Relaxed structures from a DFT study of these cases:
- Sn on Zn's site near the interface of amorphous Al2O3 on amorphous InGaZn4O7
- Sn on Zn's site with added H near the interface of amorphous Al2O3 on amorphous InGaZn4O7

They can include metastable forms and reference structures, such as a clean host or a free molecule. Learned potentials proposed many of the starting structures, and made any amorphous part.

A periodic cell (Al52Ga11HIn11O155SnZn43, charge +2, net moment 1 μB), relaxed in r2SCAN:
274
Lattice="11 0 0 0 11 0 0 0 25.5228" pbc="T T T"
Al 3.628 1.353 0.037
Zn 3.581 4.391 0.054
Zn 0.557 1.32 0.199
O 5.532 3.893 0.164
O 8.564 7.749 0.175
Al 10.689 4.573 0.367
Zn 2.258 6.96 0.377
Zn 10.517 7.894 0.444
Zn 5.095 8.641 0.386
Ga 6.645 0.494 0.516
O 6.998 9.722 0.59
In 7.564 5.811 0.661
O 3.214 8.837 0.792
Zn 8.62 2.304 1.404
O 2.995 5.594 1.444
O 6.016 7.195 1.428
O 3.968 1.876 1.694
O 10.422 1.555 1.825
O 6.883 1.355 2.122
O 7.769 3.978 2.055
O 0.88 7.603 2.097
In 7.742 8.441 2.128
O 10.856 4.469 2.157
In 5.72 3.19 2.259
Zn 4.468 6.517 2.374
Zn 1.359 5.698 2.579
O 8.704 6.596 2.564
Zn 2.38 8.883 2.62
Zn 10.683 10.885 2.75
Ga 3.065 0.955 3.024
O 9.54 9.346 2.97
O 1.671 10.681 3.007
Zn 0.335 2.765 3.164
O 4.887 4.872 3.305
Zn 10.488 7.664 3.512
In 8.953 4.811 3.626
O 3.808 7.902 3.624
O 6.957 9.57 3.673
Zn 6.318 0.607 3.845
O 2.163 2.409 3.812
O 4.394 10.97 3.821
O 5.487 2.497 4.366
O 1.958 5.465 4.446
Zn 5.268 8.947 4.455
In 3.44 3.843 4.624
Ga 8.661 10.004 4.616
O 10.204 3.362 4.705
O 10.304 0.159 4.777
Zn 5.756 5.762 4.804
O 0.965 8.41 4.845
O 9.964 6.331 5.036
Zn 1.109 10.37 5.016
Zn 2.634 7.289 5.077
O 7.574 5.018 5.256
O 7.678 0.425 5.362
O 6.365 7.382 5.582
Zn 4.292 0.524 5.685
In 0.377 4.83 5.732
Zn 9.443 1.573 5.878
Ga 8.146 6.854 5.911
O 8.93 8.656 5.859
In 6.458 3.245 6.134
O 4.655 4.662 6.055
O 2.423 0.193 6.191
O 5.032 9.747 6.229
O 1.811 3.561 6.64
In 10.797 7.994 6.562
O 3.297 7.697 6.84
Zn 6.646 10.76 6.894
O 5.411 1.443 7.018
Zn 1.504 1.643 6.96
O 8.229 2.496 7.096
Zn 5.385 8.12 7.249
O 0.552 6.17 7.417
Zn 2.882 9.586 7.382
O 10.713 1.44 7.587
O 8.681 6.83 7.743
O 0.883 9.274 7.733
Zn 4.687 5.131 7.918
O 6.24 4.023 8.178
Zn 2.261 6.881 8.201
O 6.775 9.557 8.412
Zn 4.228 1.17 8.525
Zn 9.715 2.851 8.509
Ga 1.966 3.825 8.487
O 5.578 6.743 8.588
Zn 0.074 10.792 8.585
Zn 7.012 2.319 8.688
Zn 7.289 5.599 8.812
O 2.581 2.123 8.876
Zn 10.22 5.723 8.882
O 3.088 5.158 9.006
O 3.864 10.282 8.966
In 8.403 8.471 9.132
O 8.804 4.463 9.315
O 0.406 4.003 9.416
O 9.509 10.159 9.669
O 5.715 1.364 9.851
O 8.539 2.048 10.038
O 2.463 7.557 10.004
Zn 5.707 10.21 10.011
O 10.345 7.211 10.162
O 1.184 10.963 10.222
Zn 5.603 7.364 10.408
O 7.531 7.076 10.454
In 2.846 9.616 10.723
Ga 8.53 0.378 10.778
In 2.111 1.7 10.923
Zn 3.33 5.794 10.85
Ga 0.933 7.341 11.017
Ga 8.447 3.693 11.053
Ga 5.517 2.449 11.274
O 6.623 3.947 11.301
O 4.756 8.846 11.288
O 7.142 10.378 11.324
O 3.762 3.194 11.414
Zn 0.407 4.41 11.355
Zn 10.773 10.072 11.359
O 9.599 4.977 11.817
Zn 8.969 7.002 11.762
O 3.372 0.345 11.925
O 1.601 5.868 12.021
O 4.874 6.118 11.995
O 1.14 8.863 12.007
O 9.745 0.472 12.154
O 0.758 2.689 12.178
O 9.346 8.719 12.636
Zn 6.576 5.36 12.691
O 8.444 2.688 12.865
O 5.718 1.611 13.02
Zn 4.73 7.861 13.008
Zn 7.686 9.643 13.012
Ga 10.166 2.008 13.113
Sn 4.145 3.902 13.329
Al 4.188 0.652 13.422
O 7.991 6.293 13.62
Zn 10.951 8.709 13.662
Zn 9.603 5.236 13.766
Al 1.798 6.236 13.936
O 2.965 7.586 13.851
Ga 7.107 2.409 14.107
O 0.053 6.761 14.137
O 6.292 8.358 14.135
O 3.433 2.078 14.188
Zn 1.526 2.621 14.176
O 2.43 4.538 14.181
O 6.235 4.102 14.332
O 0.23 1.19 14.354
O 10.47 3.688 14.385
O 4.196 10.12 14.406
O 7.175 10.679 14.613
O 1.224 9.625 14.846
Al 2.857 8.957 14.95
Al 7.536 7.343 15.01
Al 5.784 9.778 15.304
H 4.364 2.62 15.454
Al 0.338 10.987 15.562
O 7.826 1.911 15.766
O 1.619 6.114 15.889
O 9.098 7.758 15.874
O 9.688 10.402 15.946
Al 8.117 0.201 15.984
O 4.238 5.49 15.969
Al 10.944 6.819 15.978
Al 10.682 3.763 16.102
Al 2.612 4.641 16.127
Al 5.91 4.73 16.059
O 4.9 2.951 16.215
O 1.44 3.249 16.23
O 6.676 6.386 16.186
O 5.345 0.064 16.644
O 10.059 5.395 16.567
O 3.218 8.364 16.574
O 6.548 8.887 16.7
O 0.913 0.57 17.029
O 7.4 4.162 17.006
Al 9.7 8.981 17.015
O 0.306 8.224 17.078
O 9.838 2.863 17.279
Al 4.953 1.62 17.388
Al 3.574 6.475 17.451
Al 1.631 2.007 17.551
Al 7.981 2.521 17.568
Al 8.592 5.309 17.611
O 7.761 0.061 17.744
Al 6.443 7.413 17.782
Al 1.921 8.617 17.819
O 2.943 4.75 17.883
O 3.286 1.514 17.973
Al 6.16 10.188 18.026
O 6.259 2.349 18.338
O 5.077 6.439 18.409
O 7.815 6.589 18.541
O 2.469 7.195 18.64
O 9.448 9.436 18.7
O 2.207 10.014 18.822
O 1.105 2.946 18.93
O 8.816 1.907 19.149
O 9.2 4.568 19.15
O 5.896 8.762 19.052
Al 10.222 3.063 19.15
O 5.115 0.173 19.297
Al 8.963 0.154 19.289
Al 3.323 0.293 19.272
Al 2.511 4.202 19.493
Al 5.79 3.132 19.821
O 3.971 3.148 20.085
O 6.499 4.722 20.118
O 1.138 5.291 20.089
Al 5.21 5.931 20.114
O 0.724 8.39 20.142
Al 9.998 8.505 20.085
Al 8.202 5.621 20.199
O 10.684 0.242 20.272
Al 2.023 6.961 20.35
Al 1.183 10.119 20.44
O 9.311 7.008 20.483
O 3.573 5.595 20.63
Al 5.012 8.643 20.596
O 7.738 10.786 20.56
O 2.451 0.396 20.8
Al 6.109 0.372 20.909
O 10.565 3.016 20.97
O 3.285 8.346 20.992
O 5.88 2.083 21.216
O 5.853 7.176 21.199
Al 0.597 4.35 21.45
O 5.261 10.007 21.647
Al 10.747 1.413 21.696
O 9.531 9.191 21.663
Al 4.186 2.66 21.868
O 2.233 3.732 22.048
O 8.405 5.545 22.058
O 1.834 6.632 22.155
Al 9.032 7.296 22.22
Al 8.397 10.466 22.243
O 0.95 10.059 22.371
O 9.221 1.117 22.518
Al 3.297 5.349 22.531
Al 2.345 0.31 22.602
O 3.939 1.155 22.785
O 4.72 4.108 22.811
Al 2.962 8.076 22.771
O 6.827 0.313 22.98
O 1.065 1.609 22.957
O 10.818 4.787 22.99
O 7.63 7.954 23.008
Al 5.974 7.23 23.104
O 4.21 6.843 23.167
O 10.441 7.489 23.297
O 7.561 3.377 23.398
Al 8.978 4.56 23.363
Al 10.616 9.31 23.399
Al 5.057 10.565 23.397
Al 7.889 1.655 23.548
O 3.253 9.844 23.503
Al 0.824 6.351 23.681
Al 1.645 3.266 23.797
O 8.964 9.95 23.913
Al 6.049 4.221 23.996
O 2.284 5.089 24.096
O 5.75 8.876 24.096
O 6.539 5.886 24.21
O 1.932 7.865 24.245
Al 7.702 8.889 24.57
O 3.036 2.745 24.758
Al 2.122 9.57 25.034
O 5.053 0.412 25.085
O 0.406 3.155 25.132
O 9.083 4.721 25.141
O 0.297 9.545 25.11
O 8.012 1.465 25.272
O 0.349 6.14 25.448
O 2.185 0.322 25.519

A periodic cell (Al52Ga11HIn11O155SnZn43, charge +2, net moment 1 μB), relaxed in r2SCAN:
274
Lattice="11 0 0 0 11 0 0 0 25.5228" pbc="T T T"
O 2.19 0.332 0.009
Zn 3.582 4.406 0.045
Al 3.63 1.364 0.056
Zn 0.557 1.331 0.197
O 5.54 3.921 0.174
O 8.559 7.749 0.178
Al 10.688 4.582 0.356
Zn 2.252 6.971 0.385
Zn 10.518 7.904 0.415
Zn 5.096 8.645 0.389
Ga 6.652 0.503 0.516
O 7.003 9.731 0.597
In 7.555 5.812 0.658
O 3.218 8.846 0.801
Zn 8.631 2.312 1.412
O 2.997 5.596 1.447
O 6.025 7.196 1.436
O 3.954 1.889 1.716
O 10.429 1.553 1.836
O 6.883 1.369 2.126
O 7.769 3.986 2.065
O 0.887 7.593 2.072
In 7.751 8.447 2.13
O 10.854 4.467 2.153
In 5.714 3.19 2.263
Zn 4.472 6.511 2.369
Zn 1.363 5.692 2.582
O 8.733 6.612 2.595
Zn 2.362 8.88 2.632
Zn 10.704 10.891 2.797
Ga 3.051 0.938 3.042
O 9.538 9.355 2.983
O 1.669 10.667 3.049
Zn 0.348 2.767 3.16
O 4.893 4.868 3.313
Zn 10.476 7.646 3.473
In 8.967 4.802 3.629
O 3.802 7.885 3.621
O 6.957 9.561 3.679
Zn 6.331 0.588 3.827
O 2.16 2.4 3.843
O 4.415 10.961 3.796
O 5.45 2.485 4.401
Zn 5.241 8.967 4.424
O 1.96 5.423 4.451
In 3.465 3.827 4.629
Ga 8.659 9.985 4.635
O 10.218 3.346 4.718
O 10.296 0.143 4.812
Zn 5.747 5.765 4.812
O 0.955 8.342 4.789
O 9.97 6.296 5.061
Zn 2.629 7.254 5.065
Zn 1.067 10.29 5.142
O 7.567 4.999 5.25
O 7.664 0.418 5.362
O 6.372 7.381 5.572
Zn 4.323 0.583 5.652
In 0.396 4.799 5.758
Zn 9.415 1.57 5.875
Ga 8.145 6.826 5.895
O 8.921 8.635 5.881
O 2.467 0.252 6.142
O 4.657 4.666 6.083
In 6.447 3.253 6.16
O 4.987 9.749 6.206
In 10.804 7.916 6.532
O 1.844 3.55 6.703
Zn 1.448 1.656 6.811
O 3.278 7.657 6.834
Zn 6.601 10.78 6.881
O 5.396 1.458 7.063
O 8.209 2.483 7.111
Zn 5.338 8.107 7.203
Zn 2.912 9.588 7.314
O 0.594 6.143 7.44
O 0.855 9.437 7.408
O 10.719 1.472 7.574
O 8.718 6.784 7.721
Zn 4.691 5.123 7.958
O 6.25 4.021 8.22
Zn 2.355 6.754 8.231
O 6.713 9.633 8.422
Zn 9.705 2.867 8.496
O 5.613 6.755 8.54
Zn 0.041 10.775 8.503
Zn 4.198 1.134 8.559
Ga 1.986 3.758 8.558
Zn 6.984 2.296 8.712
Zn 7.311 5.585 8.831
Zn 10.272 5.71 8.931
O 3.87 10.242 8.913
In 8.286 8.446 8.98
O 2.612 2.107 9.066
O 3.149 5.044 9.142
O 8.824 4.46 9.343
O 0.41 3.972 9.446
O 9.476 10.052 9.554
O 5.67 1.405 9.91
O 2.485 7.546 9.937
O 8.569 2.018 10.02
Zn 5.688 10.216 10.073
O 1.12 10.765 10.144
O 10.497 7.092 10.284
O 7.564 7.091 10.396
Zn 5.564 7.317 10.383
In 2.861 9.501 10.632
Ga 8.573 0.312 10.671
In 1.915 1.497 10.936
Ga 8.472 3.648 11.064
Zn 3.501 5.209 11.128
Ga 1.129 7.172 11.094
Zn 10.711 9.719 11.221
Ga 5.49 2.493 11.322
O 4.794 8.844 11.308
O 6.682 3.889 11.391
Zn 0.407 4.367 11.386
O 7.141 10.482 11.361
O 3.419 0.283 11.711
Zn 9 6.929 11.694
O 3.929 3.356 11.855
O 9.605 4.893 11.872
O 5.006 6.14 11.898
O 9.841 0.282 11.996
O 1.212 8.754 12.023
O 1.73 5.693 12.1
O 0.668 2.592 12.151
O 9.403 8.625 12.638
Zn 6.518 5.31 12.775
O 8.462 2.506 12.896
Ga 10.141 1.761 12.996
Zn 4.821 7.785 13.028
Zn 7.771 9.643 12.96
O 5.528 1.611 13.166
Al 4.012 0.43 13.318
O 8.01 6.229 13.64
Zn 0.041 8.611 13.664
Zn 9.675 5.277 13.806
Sn 4.268 3.232 13.919
O 3.018 7.536 13.869
O 3.017 1.653 14.044
Al 1.985 6.091 14.022
Ga 7.177 2.094 14.135
O 6.48 8.5 14.082
Zn 1.349 2.701 14.207
O 0.244 6.708 14.236
O 2.704 4.423 14.264
O 4.236 10.002 14.347
O 0.05 1.213 14.432
O 6.177 3.959 14.362
H 4.963 6.311 14.435
O 10.643 3.841 14.473
O 7.227 10.903 14.556
O 1.271 9.655 14.813
Al 7.656 7.406 14.943
Al 2.874 8.911 14.953
Al 5.844 9.879 15.242
Al 0.34 10.972 15.568
O 9.149 7.785 15.846
O 7.861 1.944 15.85
O 4.32 3.043 15.975
Al 6.077 4.926 16.009
O 4.395 5.559 16.023
O 1.861 6.009 15.988
O 9.688 10.385 15.97
Al 8.156 0.224 16.059
Al 0.208 6.763 16.06
Al 10.773 3.834 16.197
Al 2.908 4.391 16.207
O 6.758 6.55 16.161
O 1.477 3.224 16.299
O 5.337 0.203 16.552
O 3.225 8.387 16.59
O 10.199 5.471 16.706
O 6.52 9.032 16.675
O 7.485 4.283 16.949
Al 9.753 8.953 17.011
O 0.884 0.53 17.059
Al 4.791 1.789 17.127
O 0.386 8.241 17.072
O 9.85 2.929 17.317
Al 3.52 6.489 17.411
Al 1.587 1.975 17.594
Al 7.969 2.616 17.561
Al 8.668 5.412 17.644
O 7.743 0.102 17.786
Al 6.44 7.535 17.773
Al 1.967 8.67 17.859
O 3.264 1.538 17.979
O 3.094 4.715 17.951
Al 6.107 10.316 18.003
O 6.117 2.49 18.126
O 5.055 6.567 18.384
O 7.803 6.661 18.539
O 2.44 7.194 18.632
O 9.473 9.459 18.684
O 2.269 10.057 18.853
O 1.086 2.952 18.965
O 5.914 8.858 19.032
O 8.746 1.964 19.151
Al 10.191 3.101 19.178
O 9.173 4.616 19.181
O 5.14 0.226 19.333
Al 8.95 0.191 19.282
Al 3.365 0.368 19.303
Al 2.516 4.198 19.531
Al 5.738 3.136 19.721
O 6.455 4.733 20.045
O 3.947 3.112 20.118
O 1.128 5.313 20.077
Al 5.188 5.967 20.053
O 0.734 8.434 20.129
Al 10.003 8.539 20.086
Al 8.151 5.671 20.203
O 10.685 0.29 20.262
Al 2.02 6.977 20.344
Al 1.196 10.164 20.437
O 9.309 7.039 20.484
O 3.573 5.594 20.624
Al 5.029 8.671 20.57
O 7.768 10.803 20.578
O 2.454 0.444 20.812
Al 6.138 0.383 20.921
O 10.532 3.05 20.993
O 3.303 8.355 20.981
O 5.94 2.117 21.148
O 5.866 7.189 21.16
Al 0.569 4.395 21.449
Al 10.759 1.442 21.703
O 9.554 9.218 21.674
O 5.288 10.01 21.656
Al 4.284 2.647 21.861
O 2.188 3.787 22.046
O 8.369 5.58 22.055
O 1.833 6.657 22.149
Al 9.039 7.322 22.219
Al 8.414 10.488 22.254
O 0.959 10.091 22.366
O 9.244 1.132 22.542
Al 3.293 5.353 22.515
Al 2.364 0.335 22.604
O 3.986 1.159 22.772
O 4.723 4.107 22.816
Al 2.974 8.088 22.761
O 6.833 0.348 22.977
O 1.085 1.63 22.961
O 10.788 4.844 22.985
O 7.63 7.981 22.997
O 4.22 6.849 23.144
Al 5.98 7.243 23.078
O 10.443 7.515 23.306
O 7.559 3.397 23.4
Al 8.962 4.596 23.356
Al 10.624 9.336 23.392
Al 5.068 10.576 23.398
O 3.26 9.863 23.503
Al 7.904 1.679 23.555
Al 0.827 6.37 23.677
Al 1.663 3.278 23.788
O 8.964 9.962 23.924
Al 6.05 4.24 23.998
O 2.293 5.105 24.098
O 5.755 8.886 24.102
O 6.542 5.905 24.202
O 1.948 7.876 24.244
Al 7.7 8.896 24.571
O 3.05 2.749 24.755
Al 2.132 9.58 25.036
O 5.056 0.426 25.095
O 0.413 3.167 25.121
O 9.076 4.732 25.142
O 0.307 9.559 25.103
O 8.015 1.483 25.28
O 0.348 6.147 25.44

A periodic cell (Al52Ga11HIn11O155SnZn43, charge +3), relaxed in r2SCAN:
274
Lattice="11 0 0 0 11 0 0 0 25.5228" pbc="T T T"
O 2.188 0.322 0.028
Zn 3.579 4.392 0.045
Al 3.623 1.358 0.058
Zn 0.55 1.317 0.175
O 5.534 3.909 0.168
O 8.56 7.743 0.188
Al 10.69 4.574 0.361
Zn 2.272 6.949 0.354
Zn 10.523 7.902 0.41
Zn 5.102 8.647 0.39
Ga 6.649 0.5 0.518
In 7.552 5.812 0.649
O 7.004 9.729 0.597
O 3.221 8.834 0.788
Zn 8.618 2.328 1.397
O 2.994 5.592 1.445
O 6.025 7.195 1.443
O 3.937 1.9 1.72
O 10.419 1.567 1.819
O 6.871 1.376 2.126
O 7.763 4.002 2.063
O 0.876 7.599 2.088
In 7.745 8.446 2.13
In 5.712 3.2 2.248
O 10.85 4.467 2.16
Zn 4.46 6.526 2.363
Zn 1.356 5.701 2.568
O 8.738 6.625 2.625
Zn 2.361 8.88 2.591
Zn 10.661 10.895 2.738
Ga 3.042 0.951 3.038
O 9.53 9.357 2.978
O 1.655 10.674 3.007
Zn 0.335 2.764 3.153
O 4.879 4.877 3.296
Zn 10.457 7.644 3.475
In 8.954 4.806 3.634
O 3.79 7.907 3.617
O 6.949 9.593 3.66
Zn 6.302 0.629 3.844
O 4.383 10.987 3.841
O 2.137 2.382 3.887
O 5.455 2.52 4.385
O 1.959 5.433 4.444
Zn 5.238 8.997 4.389
In 3.469 3.831 4.611
Ga 8.643 10.002 4.618
O 10.207 3.348 4.722
O 10.289 0.16 4.781
Zn 5.755 5.755 4.777
O 0.929 8.366 4.827
Zn 2.606 7.274 5.048
Zn 1.077 10.312 4.982
O 9.953 6.312 5.095
O 7.564 5.004 5.265
O 7.662 0.442 5.356
O 6.358 7.375 5.537
Zn 4.26 0.516 5.719
In 0.393 4.808 5.735
Zn 9.378 1.582 5.846
Ga 8.128 6.844 5.899
O 8.891 8.659 5.879
O 4.643 4.689 6.078
O 2.379 0.17 6.166
In 6.425 3.268 6.159
O 5.066 9.755 6.197
In 10.764 7.941 6.544
Zn 1.375 1.657 6.684
O 1.823 3.529 6.692
O 3.244 7.688 6.829
Zn 6.619 10.812 6.893
O 5.366 1.481 7.054
O 8.18 2.489 7.113
Zn 5.257 8.071 7.095
O 0.581 6.13 7.423
Zn 2.784 9.583 7.397
O 10.691 1.427 7.543
O 0.824 9.24 7.698
O 8.656 6.84 7.758
Zn 4.673 5.156 7.946
O 6.227 4.059 8.234
Zn 2.267 6.815 8.226
Zn 9.705 2.84 8.468
Ga 1.996 3.767 8.533
O 5.612 6.833 8.533
O 6.747 9.82 8.534
Zn 10.966 10.747 8.493
Zn 4.21 1.18 8.576
Zn 6.971 2.316 8.71
Zn 7.306 5.603 8.822
Zn 10.292 5.675 8.881
O 3.842 10.303 8.887
In 8.166 8.469 9.034
O 3.112 5.111 9.128
O 2.718 2.214 9.162
O 8.845 4.465 9.291
O 0.421 3.895 9.45
O 9.451 10.022 9.655
O 2.724 7.654 9.916
O 5.678 1.459 9.967
O 8.561 2.029 10.005
Zn 4.855 7.491 10.132
O 1.104 10.878 10.105
O 10.753 6.987 10.233
Zn 5.757 10.359 10.164
O 7.666 7.002 10.49
In 2.837 9.717 10.636
Ga 8.632 0.364 10.769
In 1.826 1.614 10.926
Ga 8.498 3.653 11.013
Zn 3.524 5.132 11.134
Ga 1.344 7.227 11.066
Zn 10.758 9.828 11.244
O 6.725 4.009 11.33
Zn 0.439 4.45 11.347
O 4.77 9.04 11.303
Ga 5.557 2.586 11.36
O 7.18 10.604 11.517
Zn 9.31 6.965 11.569
O 3.306 0.43 11.832
O 9.618 4.899 11.838
O 4.904 6.324 11.774
O 4.013 3.415 11.946
Zn 6.762 5.929 11.912
O 9.997 0.463 11.983
O 1.272 8.816 11.971
O 1.805 5.723 12.079
O 0.756 2.74 12.24
O 9.456 8.645 12.567
O 8.418 2.461 12.871
Zn 7.751 9.483 12.939
Zn 4.745 7.917 12.958
Ga 10.191 1.946 13.096
O 5.572 1.674 13.207
Al 4.011 0.498 13.396
O 7.867 6.14 13.62
Zn 0.085 8.634 13.617
Zn 9.583 5.236 13.77
H 6.791 4.909 13.918
O 3.029 7.528 13.871
Sn 4.369 3.349 13.986
Al 1.947 6.107 13.989
Ga 7.273 1.705 14.061
O 0.148 6.694 14.088
O 6.423 8.426 14.082
Zn 1.464 2.657 14.234
O 3.19 1.73 14.291
O 2.714 4.44 14.276
O 4.233 9.998 14.346
O 0.163 1.173 14.399
O 10.479 3.698 14.394
O 6.164 4.294 14.384
O 7.256 10.802 14.555
O 1.265 9.617 14.83
Al 7.574 7.305 14.966
Al 2.873 8.884 14.98
Al 5.826 9.822 15.262
Al 0.339 10.953 15.578
O 7.841 1.865 15.83
O 9.135 7.739 15.795
O 1.652 6.021 15.865
Al 0.012 6.782 15.939
O 4.731 3.184 16.017
O 9.684 10.352 15.978
Al 8.139 0.152 16.117
Al 10.695 3.783 16.12
O 4.256 5.652 16.057
Al 2.735 4.594 16.2
Al 5.888 4.859 16.166
O 6.686 6.487 16.207
O 1.444 3.267 16.257
O 5.37 0.168 16.543
O 10.076 5.416 16.569
O 3.215 8.38 16.617
O 6.579 9.003 16.674
O 0.882 0.562 17.046
O 7.407 4.228 17.008
Al 9.717 8.912 17.018
Al 4.869 1.787 17.112
O 0.335 8.189 17.053
O 9.828 2.898 17.293
Al 3.599 6.512 17.513
Al 1.609 2.004 17.55
Al 7.959 2.571 17.563
Al 8.627 5.343 17.63
O 7.735 0.069 17.826
Al 6.468 7.496 17.798
O 3.298 1.55 17.899
O 3.007 4.747 17.946
Al 1.915 8.636 17.86
Al 6.102 10.286 18.025
O 6.157 2.398 18.195
O 5.116 6.489 18.443
O 7.848 6.644 18.535
O 2.464 7.203 18.661
O 9.458 9.43 18.688
O 2.234 10.058 18.816
O 1.099 2.938 18.944
O 5.892 8.815 19.02
O 8.768 1.937 19.15
Al 10.206 3.071 19.161
O 9.206 4.594 19.163
O 5.111 0.18 19.331
Al 8.954 0.169 19.307
Al 3.342 0.368 19.251
Al 2.508 4.19 19.535
Al 5.762 3.111 19.749
O 3.956 3.112 20.097
O 6.494 4.704 20.081
O 1.132 5.303 20.09
Al 5.219 5.928 20.127
O 0.734 8.424 20.107
Al 10.002 8.518 20.089
Al 8.197 5.639 20.207
O 10.674 0.268 20.262
Al 2.017 6.968 20.361
Al 1.192 10.157 20.418
O 9.331 7.013 20.498
O 3.581 5.584 20.64
Al 5.015 8.656 20.577
O 7.75 10.784 20.584
O 2.451 0.442 20.782
Al 6.116 0.364 20.922
O 10.548 3.028 20.981
O 3.292 8.349 20.988
O 5.919 2.091 21.169
O 5.868 7.188 21.187
Al 0.573 4.374 21.453
Al 10.752 1.424 21.703
O 9.547 9.203 21.673
O 5.281 9.991 21.663
Al 4.253 2.643 21.859
O 2.201 3.763 22.047
O 8.381 5.561 22.062
O 1.83 6.646 22.157
Al 9.036 7.306 22.228
O 0.961 10.076 22.349
Al 8.402 10.472 22.258
O 9.233 1.12 22.535
Al 3.293 5.347 22.526
Al 2.361 0.323 22.582
O 3.972 1.149 22.769
O 4.722 4.101 22.81
Al 2.969 8.084 22.767
O 6.827 0.329 22.991
O 1.079 1.612 22.962
O 10.795 4.82 22.991
O 7.633 7.967 23.011
Al 5.976 7.243 23.096
O 4.214 6.846 23.158
O 10.441 7.505 23.313
O 7.558 3.385 23.402
Al 8.967 4.575 23.363
Al 10.625 9.328 23.386
Al 5.063 10.569 23.404
O 3.254 9.857 23.505
Al 7.896 1.665 23.553
Al 0.82 6.358 23.678
Al 1.657 3.265 23.789
O 8.968 9.954 23.925
Al 6.048 4.229 23.994
O 2.289 5.096 24.101
O 5.755 8.88 24.106
O 6.536 5.895 24.208
O 1.936 7.874 24.243
Al 7.705 8.893 24.576
O 3.047 2.74 24.752
Al 2.129 9.579 25.032
O 5.049 0.419 25.104
O 0.412 3.16 25.124
O 9.077 4.722 25.148
O 0.304 9.562 25.1
O 8.014 1.476 25.28
O 0.351 6.14 25.448
